Relaxed point defects in Ca2NAg (R-3m)

Each is one defect in a periodic cell, named by the atoms that it adds and removes. Nearby atoms may have rearranged, and its site needn't be the most stable one. Unless it was free, the lattice is the bulk crystal's, which may come from another functional.

One N vacancy (Ag12Ca24N11), relaxed in r2SCAN:
47
Lattice="-7.2213 2.0846 -7.3319 -1.8053 -7.2961 -7.3319 9.0266 -19.8038 14.6639" pbc="T T T"
Ca -5.39 -5.207 -8.928
Ca -7.205 -2.065 -8.928
Ca -5.491 -11.581 -8.689
N -3.625 -10.437 -7.606
N -5.435 -7.301 -7.606
N -3.594 -4.198 -7.332
N -5.433 -1.013 -7.332
Ca -3.582 -12.508 -6.302
Ca -5.518 -3.186 -6.32
Ca -1.907 -9.625 -6.207
Ca -3.873 -6.22 -6.207
Ag -0.757 -8.373 -3.798
Ag -2.213 -5.85 -3.798
Ag -0.586 -14.696 -3.661
Ag -2.188 -11.921 -3.661
Ag -3.703 -8.392 -3.742
Ag -4.632 -2.674 -3.664
Ca -2.134 -1.232 -1.725
Ca -0.138 -10.43 -1.357
Ca -1.858 -7.326 -1.272
Ca -0.014 -16.702 -1.03
Ca -1.838 -13.569 -1.002
N 0.002 -6.253 -0.254
N 1.812 -15.646 0
N 0 -12.508 0
N -1.812 -9.369 0
N -0.002 -18.762 0.254
Ca 1.838 -11.446 1.002
Ca 0.014 -8.313 1.03
Ca 1.858 -17.689 1.272
Ca 0.138 -14.585 1.357
Ca 2.134 -23.784 1.725
Ag 4.632 -22.341 3.664
Ag 3.703 -16.623 3.742
Ag 2.188 -13.094 3.661
Ag 0.586 -10.32 3.661
Ag 2.213 -19.166 3.798
Ag 0.757 -16.643 3.798
Ca 3.873 -18.795 6.207
Ca 1.907 -15.39 6.207
Ca 5.518 -21.83 6.32
Ca 3.582 -12.507 6.302
N 5.435 -17.714 7.606
N 3.625 -14.578 7.606
Ca 5.491 -13.434 8.689
Ca 7.205 -22.951 8.928
Ca 5.39 -19.808 8.928
